Relaxed structures from a DFT study of one He atom in amorphous Al3O3N

They can include metastable forms, forms that only their symmetry keeps from distorting, and reference structures, such as a clean host or a free molecule. Many lattices were held, and may come from another functional. Learned potentials proposed many of the starting structures, and made any amorphous part.

A cell of the film with one added He (48 Al, 1 He, 16 N and 48 O atoms), relaxed in r2SCAN+rVV10:
113
Lattice="10.7766 0.1565 -0.1228 0.1554 10.5228 -0.1041 -0.1265 -0.1055 10.3936" pbc="T T T"
O 0.733 7.301 -0.048
Al 1.243 9.182 -0.045
O 10.639 2.147 0.229
O 1.853 0.238 0.536
N 9.752 4.838 0.55
N 5.905 1.479 0.717
Al 3.393 4.571 0.681
Al 10.301 6.601 0.775
Al 7.68 0.83 0.949
N 2.146 3.188 0.939
O 8.962 7.679 1.025
Al 7.246 8.276 1.034
Al 0.392 3.571 1.071
O 4.789 9.23 1.149
O 10.385 10.105 1.107
Al 5.689 3.269 1.393
N 3.167 6.302 1.478
Al 4.629 7.444 1.717
Al 10.365 1.246 1.775
O 1.885 8.702 1.813
O 8.689 1.983 1.855
Al 5.058 0.337 1.966
O 7.07 4.071 2.042
N 7.741 9.849 1.962
Al 8.858 3.918 2.062
N 6.414 7.042 2.142
Al 9.449 9.038 2.059
Al 2.326 10.341 2.227
O 3.507 1.04 2.352
O 4.325 3.712 2.378
O 0.33 6.338 2.465
Al 2.917 2.699 2.617
O 10.536 3.455 2.637
Al 1.908 7.125 2.567
Al 6.946 5.522 3.044
O 0.858 0.831 3.071
O 8.727 5.362 3.276
O 4.443 8.082 3.454
O 5.854 0.785 3.621
O 9.723 8.243 3.622
Al 7.425 10.265 3.696
Al 10.016 6.457 3.833
Al 6.07 7.652 3.894
He 8.013 3.096 4.066
O 2.789 10.046 4.12
N 2.114 2.834 4.289
O 2.073 7.363 4.325
Al 0.387 3.53 4.416
O 8.796 0.101 4.645
Al 1.771 0.958 4.71
N 6.199 5.977 4.708
O 0.456 5.264 4.798
Al 3.369 8.538 4.761
N 7.057 8.847 4.829
Al 8.978 8.813 5.148
Al 5.64 1.336 5.312
O 3.396 5.172 5.513
Al 1.872 6.074 5.507
O 9.132 6.859 5.635
O 4.942 2.899 5.741
N 10.153 2.987 5.731
Al 9.04 1.415 5.813
Al 3.191 3.369 5.771
O 0.494 0.649 5.908
O 7.254 1.902 5.907
Al 7.521 6.129 5.962
Al 4.848 6.024 6.108
O 4.878 0.025 6.196
N 4.216 7.845 6.326
O 2.718 1.614 6.396
Al 5.991 8.96 6.457
O 10.161 8.952 6.506
O 7.71 4.478 6.559
Al 0.995 2.227 6.864
Al 6.331 3.261 6.915
O 1.802 3.838 6.995
Al 9.361 4.026 6.96
N 1.4 6.784 7.15
O 6.68 7.225 7.101
Al 10.244 7.145 7.22
O 2.321 9.743 7.168
Al 0.556 10.107 7.225
O 9.408 0.732 7.438
O 7.416 9.751 7.376
Al 3.558 0.412 7.505
O 5.317 4.852 7.495
Al 2.741 8.061 7.603
N 10.151 5.36 7.959
Al 1.264 5.134 8.079
Al 9.101 9.624 8.149
O 6.029 1.952 8.259
O 9.059 7.833 8.43
O 0.7 1.712 8.53
O 8.87 3.155 8.533
O 4.898 10.017 8.496
Al 7.378 7.44 8.726
Al 6.482 0.029 8.856
O 0.066 9.673 8.944
O 3.313 1.574 9.027
Al 9.681 1.628 9.021
Al 5.539 5.312 9.234
Al 8.908 4.787 9.281
O 7.35 5.694 9.292
N 2.809 8.338 9.424
Al 4.87 2.207 9.544
O 2.302 5.143 9.502
O 8.192 0.522 9.645
Al 4.689 8.661 9.719
N 6.666 8.762 9.761
O 4.865 6.799 9.896
Al 1.8 1.635 10.025
N 4.883 3.917 10.229
Al 2.379 6.771 10.198

A cell of the film with one added He (48 Al, 1 He, 16 N and 48 O atoms), relaxed in r2SCAN+rVV10:
113
Lattice="10.7766 0.1565 -0.1228 0.1554 10.5228 -0.1041 -0.1265 -0.1055 10.3936" pbc="T T T"
O 0.726 7.295 -0.048
Al 1.229 9.181 -0.045
O 10.619 2.139 0.224
O 1.847 0.237 0.53
N 9.731 4.828 0.555
N 5.9 1.468 0.723
Al 3.388 4.566 0.684
Al 10.295 6.588 0.777
N 2.133 3.184 0.925
Al 7.678 0.814 0.961
O 8.958 7.667 1.025
Al 7.242 8.258 1.04
Al 0.375 3.562 1.061
O 10.384 10.09 1.101
O 4.789 9.217 1.153
Al 5.671 3.252 1.428
N 3.159 6.297 1.478
Al 4.634 7.422 1.713
Al 10.367 1.232 1.769
O 1.879 8.699 1.81
O 8.691 1.958 1.89
Al 5.051 0.326 1.963
N 7.74 9.832 1.966
Al 8.85 3.888 2.107
Al 9.447 9.026 2.057
O 7.053 4.002 2.152
N 6.419 7.011 2.15
Al 2.327 10.335 2.222
O 3.502 1.039 2.342
O 4.295 3.715 2.382
O 0.323 6.332 2.467
Al 2.896 2.692 2.608
O 10.543 3.45 2.634
Al 1.901 7.122 2.564
O 0.862 0.828 3.064
Al 6.939 5.494 3.086
O 8.725 5.334 3.31
O 4.447 8.073 3.449
O 5.845 0.775 3.612
O 9.722 8.236 3.621
Al 7.424 10.265 3.696
Al 10.012 6.452 3.839
Al 6.073 7.647 3.896
O 2.796 10.047 4.115
N 2.113 2.834 4.286
O 2.071 7.368 4.32
Al 0.392 3.534 4.408
O 8.795 0.098 4.644
Al 1.776 0.959 4.706
N 6.194 5.982 4.73
O 0.46 5.268 4.801
Al 3.373 8.536 4.753
N 7.058 8.845 4.83
Al 8.981 8.817 5.146
Al 5.641 1.356 5.292
O 3.395 5.18 5.517
Al 1.873 6.083 5.505
O 9.133 6.865 5.639
O 4.939 2.913 5.735
N 10.156 2.994 5.712
Al 9.039 1.435 5.788
O 7.263 1.953 5.842
Al 3.189 3.376 5.766
O 0.498 0.654 5.9
Al 7.52 6.146 5.976
Al 4.844 6.035 6.118
O 4.893 0.046 6.195
N 4.215 7.858 6.324
O 2.723 1.62 6.391
Al 5.991 8.972 6.456
O 10.166 8.959 6.503
O 7.716 4.499 6.575
Al 0.997 2.229 6.855
Al 6.332 3.283 6.899
Al 9.377 4.044 6.938
O 1.801 3.84 6.994
N 1.406 6.794 7.146
O 6.676 7.238 7.112
Al 10.251 7.158 7.219
O 2.324 9.755 7.173
Al 0.558 10.121 7.223
O 9.402 0.739 7.42
O 7.414 9.764 7.375
Al 3.567 0.421 7.5
O 5.312 4.862 7.504
Al 2.742 8.072 7.602
N 10.162 5.378 7.95
Al 1.273 5.143 8.074
Al 9.1 9.631 8.132
O 6.04 1.974 8.249
O 9.059 7.842 8.425
O 0.713 1.692 8.519
O 8.931 3.163 8.493
O 4.902 10.017 8.495
Al 7.383 7.441 8.732
Al 6.485 0.025 8.865
O 0.057 9.683 8.941
O 3.325 1.581 9.023
Al 9.692 1.623 9.004
Al 5.54 5.313 9.245
Al 8.927 4.791 9.265
O 7.357 5.69 9.288
N 2.809 8.336 9.424
Al 4.88 2.215 9.543
O 2.31 5.145 9.497
O 8.187 0.536 9.647
Al 4.688 8.66 9.722
N 6.667 8.76 9.767
O 4.871 6.799 9.917
Al 1.81 1.63 10.016
He 7.433 3.13 10.218
Al 2.374 6.771 10.2
N 4.892 3.919 10.251

A cell of the film with one added He (48 Al, 1 He, 16 N and 48 O atoms), relaxed in r2SCAN+rVV10:
113
Lattice="10.7766 0.1565 -0.1228 0.1554 10.5228 -0.1041 -0.1265 -0.1055 10.3936" pbc="T T T"
O 0.73 7.297 -0.045
Al 1.242 9.179 -0.049
O 10.62 2.133 0.238
O 1.852 0.235 0.523
N 9.734 4.827 0.569
N 5.92 1.472 0.701
Al 3.393 4.563 0.682
Al 10.292 6.593 0.775
N 2.136 3.186 0.926
Al 7.692 0.821 0.952
O 8.948 7.672 0.99
Al 7.228 8.254 1.028
Al 0.379 3.557 1.066
O 10.381 10.089 1.134
O 4.793 9.218 1.15
Al 5.686 3.253 1.403
N 3.151 6.288 1.478
Al 4.64 7.404 1.692
Al 10.38 1.232 1.79
O 1.893 8.705 1.815
O 8.696 1.953 1.898
Al 5.077 0.326 1.953
Al 9.416 9.016 2.048
N 7.716 9.835 1.955
Al 8.854 3.876 2.104
O 7.063 4.007 2.118
N 6.425 7.004 2.147
Al 2.357 10.342 2.212
O 3.527 1.05 2.315
O 4.311 3.715 2.365
O 0.311 6.359 2.473
Al 2.909 2.695 2.604
O 10.548 3.44 2.64
Al 1.905 7.124 2.563
O 0.9 0.839 3.062
Al 6.939 5.485 3.079
O 8.721 5.303 3.322
O 4.446 8.052 3.433
O 5.852 0.787 3.609
O 9.602 8.188 3.603
Al 7.421 10.264 3.693
Al 9.992 6.437 3.838
Al 6.072 7.641 3.888
O 2.858 10.073 4.113
N 2.126 2.846 4.285
O 2.081 7.369 4.32
Al 0.394 3.533 4.417
He 0.59 9.312 4.36
O 8.795 0.088 4.645
Al 1.811 0.973 4.713
N 6.196 5.976 4.727
Al 3.389 8.538 4.74
O 0.458 5.271 4.795
N 7.034 8.851 4.831
Al 8.946 8.8 5.156
Al 5.643 1.361 5.29
O 3.395 5.187 5.519
Al 1.87 6.085 5.504
O 4.944 2.92 5.735
N 10.15 3 5.726
O 9.125 6.855 5.656
Al 9.036 1.434 5.786
O 7.266 1.953 5.841
Al 3.194 3.386 5.769
O 0.517 0.673 5.906
Al 7.513 6.134 5.981
Al 4.844 6.04 6.118
O 4.894 0.055 6.198
N 4.214 7.863 6.322
O 2.731 1.631 6.396
Al 5.982 8.977 6.457
O 10.157 8.959 6.496
O 7.709 4.492 6.589
Al 0.998 2.236 6.862
Al 6.331 3.281 6.905
O 1.798 3.848 6.988
Al 9.363 4.031 6.966
N 1.396 6.793 7.147
O 6.672 7.236 7.111
Al 10.244 7.149 7.224
O 2.321 9.758 7.172
Al 0.553 10.121 7.216
O 9.41 0.746 7.421
O 7.417 9.762 7.373
Al 3.568 0.424 7.5
O 5.306 4.871 7.508
Al 2.737 8.073 7.596
N 10.153 5.364 7.973
Al 1.266 5.14 8.078
Al 9.102 9.636 8.136
O 6.042 1.966 8.239
O 9.063 7.846 8.427
O 0.705 1.724 8.532
O 8.877 3.155 8.539
O 4.898 10.017 8.491
Al 7.387 7.447 8.726
Al 6.484 0.022 8.865
O 0.064 9.685 8.94
O 3.329 1.583 9.024
Al 9.687 1.626 9.018
Al 5.54 5.322 9.249
Al 8.904 4.784 9.292
O 7.35 5.703 9.298
N 2.81 8.33 9.419
Al 4.889 2.216 9.532
O 2.316 5.143 9.491
O 8.198 0.516 9.643
Al 4.684 8.664 9.723
N 6.658 8.758 9.756
Al 1.814 1.635 10.017
O 4.864 6.798 9.959
N 4.896 3.918 10.237
Al 2.375 6.765 10.199

A cell of the film with one added He (48 Al, 1 He, 16 N and 48 O atoms), relaxed in r2SCAN+rVV10:
113
Lattice="10.7766 0.1565 -0.1228 0.1554 10.5228 -0.1041 -0.1265 -0.1055 10.3936" pbc="T T T"
O 0.731 7.297 -0.05
Al 1.236 9.186 -0.049
O 10.624 2.145 0.234
O 1.845 0.245 0.531
N 9.737 4.83 0.565
N 5.914 1.475 0.71
Al 3.395 4.576 0.666
Al 10.301 6.592 0.777
N 2.141 3.195 0.935
Al 7.687 0.822 0.955
O 8.962 7.67 1.028
Al 7.247 8.265 1.036
Al 0.382 3.565 1.072
O 4.794 9.223 1.143
O 10.382 10.093 1.101
Al 5.687 3.258 1.407
N 3.174 6.324 1.446
Al 4.637 7.442 1.712
Al 10.369 1.232 1.772
O 1.878 8.71 1.805
O 8.694 1.964 1.889
Al 5.064 0.329 1.955
N 7.741 9.838 1.964
Al 8.857 3.892 2.1
O 7.066 4.018 2.119
N 6.419 7.019 2.144
Al 9.449 9.029 2.06
Al 2.328 10.341 2.221
O 3.511 1.032 2.336
O 4.315 3.702 2.376
O 0.333 6.335 2.467
Al 1.908 7.136 2.549
Al 2.911 2.681 2.612
O 10.547 3.455 2.645
O 0.861 0.825 3.068
Al 6.942 5.5 3.073
He 2.462 5.016 3.333
O 8.726 5.336 3.309
O 4.448 8.08 3.446
O 5.848 0.777 3.608
O 9.722 8.234 3.624
Al 7.425 10.265 3.695
Al 10.017 6.448 3.839
Al 6.073 7.648 3.893
O 2.794 10.045 4.115
N 2.113 2.811 4.296
O 2.08 7.359 4.314
Al 0.388 3.524 4.426
O 8.796 0.095 4.646
Al 1.772 0.951 4.712
N 6.192 5.979 4.721
O 0.455 5.263 4.813
Al 3.373 8.535 4.753
N 7.056 8.845 4.828
Al 8.976 8.812 5.148
Al 5.636 1.353 5.288
O 3.388 5.175 5.548
Al 1.868 6.087 5.518
O 9.13 6.863 5.643
O 4.935 2.907 5.735
N 10.148 2.99 5.731
Al 9.034 1.429 5.794
O 7.26 1.947 5.84
Al 3.183 3.366 5.782
O 0.495 0.65 5.906
Al 7.518 6.138 5.97
Al 4.845 6.031 6.121
O 4.888 0.041 6.189
N 4.212 7.854 6.323
O 2.719 1.617 6.41
Al 5.991 8.971 6.455
O 10.16 8.956 6.505
O 7.712 4.492 6.57
Al 0.991 2.224 6.865
Al 6.331 3.276 6.897
O 1.789 3.835 6.998
Al 9.361 4.032 6.962
O 6.674 7.234 7.107
N 1.395 6.793 7.156
Al 10.241 7.149 7.226
O 2.322 9.751 7.165
Al 0.555 10.109 7.221
O 9.401 0.743 7.427
O 7.416 9.762 7.372
Al 3.566 0.417 7.504
O 5.32 4.852 7.497
Al 2.74 8.071 7.6
N 10.151 5.364 7.968
Al 1.261 5.135 8.078
Al 9.1 9.63 8.138
O 6.04 1.961 8.242
O 9.055 7.84 8.429
O 0.701 1.713 8.534
O 8.873 3.157 8.534
O 4.905 10.015 8.487
Al 7.376 7.444 8.73
Al 6.487 0.028 8.861
O 0.062 9.68 8.939
O 3.327 1.58 9.032
Al 9.68 1.628 9.018
Al 5.549 5.312 9.231
Al 8.908 4.784 9.289
O 7.356 5.698 9.294
N 2.809 8.348 9.418
Al 4.888 2.215 9.537
O 2.313 5.145 9.491
O 8.194 0.527 9.646
Al 4.692 8.661 9.711
N 6.672 8.769 9.765
O 4.879 6.806 9.869
Al 1.809 1.639 10.02
N 4.9 3.921 10.238
Al 2.381 6.778 10.181

A cell of the film with one added He (48 Al, 1 He, 16 N and 48 O atoms), relaxed in r2SCAN+rVV10:
113
Lattice="10.7766 0.1565 -0.1228 0.1554 10.5228 -0.1041 -0.1265 -0.1055 10.3936" pbc="T T T"
O 0.713 7.303 -0.034
Al 1.194 9.173 -0.011
O 10.606 2.157 0.234
O 1.823 0.225 0.528
N 9.722 4.855 0.562
N 5.913 1.469 0.708
Al 3.373 4.565 0.698
Al 10.275 6.625 0.805
N 2.126 3.184 0.934
Al 7.689 0.849 1.029
Al 0.376 3.591 1.058
O 8.993 7.755 1.098
Al 7.285 8.316 1.125
O 4.755 9.218 1.18
O 10.359 10.149 1.171
Al 5.675 3.262 1.399
N 3.16 6.296 1.506
Al 4.655 7.412 1.731
Al 10.374 1.291 1.816
O 1.841 8.696 1.835
O 8.68 2.01 1.938
Al 5.06 0.315 1.992
O 7.052 4.098 2.018
Al 8.841 3.908 2.079
N 7.708 9.904 2.075
N 6.451 7.051 2.172
Al 9.44 9.124 2.198
Al 2.324 10.335 2.219
O 3.487 1.036 2.294
O 4.313 3.698 2.389
O 0.36 6.241 2.457
Al 2.906 2.678 2.602
O 10.549 3.445 2.629
Al 1.896 7.109 2.58
O 0.893 0.858 3.084
Al 6.936 5.525 3.07
O 8.716 5.291 3.328
O 4.486 8.072 3.479
O 5.718 0.73 3.623
O 9.768 8.107 3.619
Al 10.038 6.367 3.819
Al 6.148 7.733 3.901
Al 7.506 10.509 3.878
O 2.812 10.048 4.12
N 2.14 2.833 4.293
He 7.205 3.439 4.321
O 2.084 7.363 4.333
O 9.286 10.443 4.342
Al 0.408 3.509 4.406
Al 1.808 0.96 4.718
N 6.207 6.031 4.733
O 0.483 5.234 4.814
Al 3.388 8.539 4.751
N 7.133 8.915 4.874
Al 9.046 8.746 5.103
Al 5.64 1.323 5.311
O 7.416 1.374 5.383
O 3.414 5.188 5.512
Al 1.878 6.074 5.516
Al 9.262 1.255 5.663
O 5.014 2.938 5.73
N 10.16 2.963 5.707
O 9.138 6.809 5.666
Al 3.211 3.383 5.756
O 0.505 0.642 5.916
Al 7.52 6.118 5.992
Al 4.828 6.125 6.093
O 4.904 0.052 6.278
N 4.207 7.901 6.345
O 2.747 1.618 6.394
O 10.17 8.93 6.529
Al 6.044 8.993 6.465
O 7.633 4.416 6.575
Al 1.021 2.238 6.876
Al 6.105 3.527 7.043
O 1.83 3.836 7.006
Al 9.31 3.94 6.96
O 6.686 7.226 7.127
N 1.396 6.773 7.16
Al 10.238 7.099 7.221
O 2.327 9.771 7.22
Al 0.573 10.135 7.283
O 9.399 0.705 7.407
O 7.403 9.722 7.479
Al 3.583 0.423 7.55
O 5.202 5.009 7.552
Al 2.725 8.071 7.617
N 10.131 5.305 7.934
Al 1.255 5.121 8.087
Al 9.122 9.572 8.084
O 6.007 2.181 8.175
O 9.069 7.793 8.447
O 0.702 1.653 8.519
O 8.877 3.119 8.55
O 4.914 10.065 8.613
Al 7.39 7.416 8.756
O 10.801 9.836 8.854
Al 6.675 10.358 8.947
O 3.319 1.6 9.032
Al 9.654 1.578 9.031
Al 8.903 4.757 9.286
Al 5.506 5.352 9.323
O 7.329 5.666 9.293
N 2.792 8.326 9.435
Al 4.903 2.21 9.527
O 2.278 5.145 9.521
O 8.16 0.526 9.703
Al 4.648 8.659 9.781
N 6.657 8.686 9.838
Al 1.805 1.626 10.031
O 4.836 6.808 10.023
N 4.859 3.918 10.244
Al 2.361 6.769 10.227

A cell of the film with one added He (48 Al, 1 He, 16 N and 48 O atoms), relaxed in r2SCAN+rVV10:
113
Lattice="10.7766 0.1565 -0.1228 0.1554 10.5228 -0.1041 -0.1265 -0.1055 10.3936" pbc="T T T"
O 0.701 7.31 -0.052
Al 1.158 9.186 -0.016
O 10.613 2.154 0.199
O 1.809 0.229 0.509
N 9.688 4.85 0.552
N 5.899 1.492 0.688
Al 3.355 4.586 0.704
Al 10.268 6.617 0.783
N 2.103 3.201 0.911
Al 7.673 0.872 0.997
Al 0.352 3.596 1.042
O 8.99 7.749 1.067
Al 7.285 8.303 1.107
O 10.375 10.126 1.12
O 4.754 9.226 1.153
Al 5.648 3.269 1.421
N 3.143 6.31 1.492
Al 4.656 7.405 1.696
Al 10.381 1.27 1.769
O 1.833 8.704 1.818
O 8.696 2 1.903
Al 5.038 0.326 1.951
N 7.721 9.91 2.027
Al 8.824 3.892 2.098
O 7.027 4.03 2.132
N 6.452 7.037 2.156
Al 9.443 9.121 2.159
Al 2.324 10.341 2.191
O 3.472 1.056 2.252
O 4.275 3.716 2.389
O 0.355 6.236 2.433
Al 2.876 2.689 2.572
O 10.54 3.46 2.616
Al 1.884 7.12 2.562
O 0.891 0.867 3.051
Al 6.922 5.516 3.091
O 8.706 5.292 3.327
O 4.485 8.075 3.446
O 5.699 0.71 3.571
O 9.764 8.105 3.58
Al 10.031 6.37 3.795
Al 7.519 10.531 3.818
Al 6.149 7.753 3.872
O 2.829 10.073 4.083
N 2.129 2.85 4.266
O 2.07 7.393 4.314
O 9.311 10.436 4.295
Al 0.404 3.53 4.386
Al 1.824 0.982 4.682
N 6.196 6.059 4.727
Al 3.387 8.559 4.71
O 0.481 5.253 4.795
N 7.142 8.942 4.837
Al 9.056 8.755 5.064
Al 5.661 1.386 5.224
O 7.454 1.452 5.192
O 3.409 5.229 5.473
Al 1.87 6.101 5.494
Al 9.306 1.27 5.583
O 5.023 3.005 5.621
O 9.137 6.823 5.638
N 10.169 2.982 5.685
Al 3.214 3.419 5.706
O 0.53 0.665 5.872
Al 7.517 6.145 5.972
Al 4.81 6.186 6.064
O 4.96 0.13 6.255
N 4.206 7.957 6.31
O 2.772 1.657 6.369
Al 6.053 9.042 6.427
O 7.619 4.436 6.544
O 10.188 8.932 6.492
Al 1.039 2.264 6.845
Al 9.302 3.952 6.932
Al 6.033 3.633 6.975
O 1.837 3.866 6.973
N 1.399 6.793 7.141
O 6.693 7.264 7.099
Al 10.244 7.106 7.189
O 2.345 9.815 7.202
O 9.459 0.694 7.346
Al 0.591 10.171 7.255
He 7.585 1.604 7.401
Al 3.617 0.471 7.528
O 5.161 5.1 7.53
O 7.42 9.744 7.456
Al 2.723 8.109 7.591
N 10.128 5.316 7.91
Al 9.148 9.568 8.017
O 5.817 2.357 8.121
Al 1.257 5.138 8.066
O 9.075 7.801 8.412
O 0.709 1.662 8.482
O 8.9 3.124 8.525
O 4.934 10.069 8.582
Al 7.4 7.41 8.725
O 10.798 9.856 8.827
O 3.301 1.593 9.042
Al 9.672 1.572 8.992
Al 6.688 10.297 8.953
Al 8.897 4.756 9.263
Al 5.487 5.37 9.315
O 7.317 5.665 9.259
N 2.786 8.338 9.41
Al 4.857 2.262 9.534
O 2.273 5.16 9.504
O 8.138 0.553 9.669
Al 4.633 8.664 9.758
N 6.653 8.655 9.819
Al 1.784 1.633 10.017
O 4.821 6.82 10.039
Al 2.351 6.785 10.207
N 4.85 3.959 10.276

A cell of the film with one added He (48 Al, 1 He, 16 N and 48 O atoms), relaxed in r2SCAN+rVV10:
113
Lattice="10.8304 -0.0225 -0.1457 -0.0193 10.6242 0.0151 -0.1452 0.0149 10.4436" pbc="T T T"
Al 6.611 0.955 -0.031
Al 8.267 7.07 0.025
O 9.404 3.275 0.077
Al 2.166 8.995 0.096
Al 9.065 10.251 0.119
Al 0.525 5.834 0.438
O 3.715 8.099 0.367
Al 1.39 1.121 0.475
O 7.485 5.355 0.52
O 9.31 8.508 0.481
O 6.778 2.623 0.637
O 1.054 7.473 0.604
O 5.392 10.506 0.675
Al 5.899 6.084 0.768
N 6.61 7.81 0.808
O 8.128 0.563 1.295
Al 3.83 0.73 1.378
N 4.315 5.563 1.523
Al 10.784 8.467 1.591
O 1.433 9.545 1.656
O 4.589 2.292 1.761
Al 9.786 3.617 1.834
O 0.113 5.028 1.965
O 2.138 1.493 2.06
Al 3.979 3.884 2.242
Al 6.463 2.717 2.476
Al 6.818 8.03 2.63
O 9.993 9.725 2.684
O 3.931 10.117 2.732
Al 8.494 0.004 2.88
O 10.699 2.561 2.941
O 10.708 7.262 2.915
N 8.255 3.548 2.991
O 2.405 4.097 3.034
Al 2.446 9.154 3.047
Al 4.079 6.483 3.121
O 7.956 6.738 3.142
Al 1.116 5.922 3.247
Al 1.612 2.548 3.379
O 5.438 3.914 3.359
N 2.487 7.321 3.37
N 7.052 9.62 3.499
O 5.447 7.487 3.567
O 6.25 1.416 3.757
Al 5.333 10.406 3.778
Al 7.919 5.092 4.001
Al 9.421 7.201 4.06
O 9.318 0.781 4.343
Al 9.34 2.592 4.322
O 1.554 9.934 4.372
Al 10.575 10.016 4.409
O 9.387 5.641 4.872
N 4.096 5.759 4.87
Al 5.143 4.297 5.066
O 1.127 5.718 5.059
N 9.307 8.697 5.093
O 2.115 2.134 5.179
O 6.669 5.317 5.238
Al 2.594 6.729 5.195
Al 7.618 9.404 5.244
O 10.512 3.319 5.437
Al 5.621 6.814 5.352
N 4.367 10.457 5.412
Al 6.537 1.729 5.508
O 7.913 2.834 5.635
Al 3.679 1.501 5.907
O 6.354 8.358 5.924
Al 2.398 9.809 6.018
Al 10.683 5.089 6.1
N 5.054 2.751 6.184
N 7.069 0.18 6.402
N 2.717 8.036 6.497
O 0.569 9.86 6.542
Al 0.939 2.623 6.55
Al 10.081 8.608 6.695
Al 5.522 9.747 6.766
He 3.251 5.06 7.038
O 5.244 6.526 7.127
N 10.672 6.958 7.227
O 2.898 0.61 7.283
Al 8.126 3.459 7.275
O 9.331 4.695 7.402
O 1.17 4.125 7.488
O 0.291 1.574 7.791
Al 4.041 7.621 7.809
O 9.406 9.759 7.847
Al 8.14 0.354 7.859
Al 1.475 7.629 7.886
Al 5.139 2.997 8.144
O 8.659 2.038 8.221
Al 9.366 6.208 8.256
N 6.737 4.029 8.423
Al 6.262 5.846 8.356
Al 0.251 10.508 8.381
N 4.777 9.237 8.451
O 7.727 6.854 8.643
O 2.763 6.823 8.73
Al 3.844 0.29 8.811
O 3.627 3.478 8.787
O 5.333 1.378 8.886
O 1.248 9.085 8.893
Al 1.985 3.848 9.072
Al 10.191 2.192 9.267
O 7.521 10.534 9.455
O 5.041 6.147 9.601
N 10.475 0.475 9.996
O 0.992 2.726 10.035
O 9.663 6.055 9.966
Al 7.563 3.803 10.163
N 2.741 0.231 10.274
O 1.874 5.148 10.284
Al 3.31 6.296 10.362
Al 5.162 8.885 10.373

A cell of the film with one added He (48 Al, 1 He, 16 N and 48 O atoms), relaxed in r2SCAN+rVV10:
113
Lattice="10.8304 -0.0225 -0.1457 -0.0193 10.6242 0.0151 -0.1452 0.0149 10.4436" pbc="T T T"
Al 6.605 0.958 -0.032
O 9.409 3.274 0.078
Al 8.264 7.068 0.055
Al 2.162 9.001 0.097
Al 9.069 10.262 0.114
O 3.709 8.098 0.356
Al 1.401 1.15 0.452
O 7.479 5.346 0.547
Al 0.53 5.834 0.451
O 9.31 8.517 0.476
O 6.777 2.623 0.64
O 1.052 7.476 0.597
O 5.389 10.501 0.669
Al 5.894 6.08 0.79
N 6.603 7.807 0.825
O 8.125 0.562 1.293
Al 3.828 0.722 1.375
N 4.304 5.557 1.531
Al 10.784 8.474 1.585
O 1.439 9.539 1.662
O 4.588 2.283 1.754
Al 9.784 3.615 1.837
O 2.135 1.503 2.046
O 0.116 5.023 1.975
Al 3.969 3.871 2.234
Al 6.458 2.718 2.477
Al 6.803 8.022 2.645
O 9.988 9.729 2.679
O 3.929 10.112 2.73
Al 8.485 -0.001 2.877
O 10.696 2.557 2.944
O 10.709 7.266 2.904
N 8.249 3.541 2.989
O 2.404 4.095 3.039
Al 4.065 6.448 3.146
O 7.956 6.74 3.144
Al 2.447 9.142 3.051
Al 1.111 5.926 3.252
Al 1.61 2.546 3.377
O 5.416 3.904 3.362
N 2.488 7.311 3.385
N 7.04 9.616 3.499
O 5.441 7.445 3.578
O 6.251 1.415 3.757
Al 5.327 10.411 3.78
Al 7.916 5.088 3.991
Al 9.427 7.198 4.052
O 9.307 0.779 4.34
Al 9.338 2.591 4.324
O 1.551 9.929 4.369
Al 10.571 10.018 4.402
O 9.397 5.625 4.845
N 4.072 5.739 4.92
Al 5.13 4.282 5.075
O 1.11 5.73 5.058
N 9.308 8.697 5.091
O 2.12 2.132 5.171
O 6.653 5.303 5.217
Al 2.579 6.72 5.22
Al 7.611 9.403 5.242
O 10.511 3.318 5.438
Al 5.606 6.801 5.362
N 4.355 10.458 5.409
Al 6.545 1.728 5.507
O 7.918 2.835 5.639
Al 3.681 1.502 5.907
O 6.323 8.367 5.907
Al 2.399 9.812 6.015
Al 10.682 5.09 6.098
N 5.064 2.737 6.183
N 7.066 0.177 6.402
He 8.055 6.81 6.41
Al 0.954 2.636 6.538
N 2.715 8.041 6.503
O 0.572 9.871 6.54
Al 10.09 8.618 6.694
Al 5.511 9.749 6.761
O 5.262 6.52 7.142
N 10.667 6.967 7.241
O 2.899 0.615 7.285
Al 8.134 3.465 7.277
O 1.208 4.16 7.441
O 9.341 4.701 7.412
O 0.301 1.589 7.779
Al 4.044 7.611 7.806
O 9.412 9.769 7.845
Al 8.143 0.359 7.854
Al 1.477 7.626 7.894
Al 5.145 3.009 8.13
O 8.668 2.041 8.214
Al 9.373 6.21 8.287
N 6.748 4.031 8.429
Al 6.262 5.843 8.387
N 4.776 9.233 8.449
Al 0.26 10.521 8.373
O 3.646 3.566 8.727
O 2.768 6.797 8.715
O 7.727 6.845 8.697
Al 3.846 0.285 8.81
O 5.316 1.395 8.892
O 1.252 9.089 8.891
Al 2.001 3.891 9.034
Al 10.199 2.205 9.254
O 7.521 10.547 9.45
O 5.041 6.154 9.621
N 10.483 0.491 9.991
O 1.011 2.747 9.994
O 9.663 6.047 9.994
Al 7.566 3.804 10.173
N 2.74 0.235 10.27
O 1.875 5.152 10.287
Al 3.31 6.296 10.362
Al 5.162 8.878 10.373
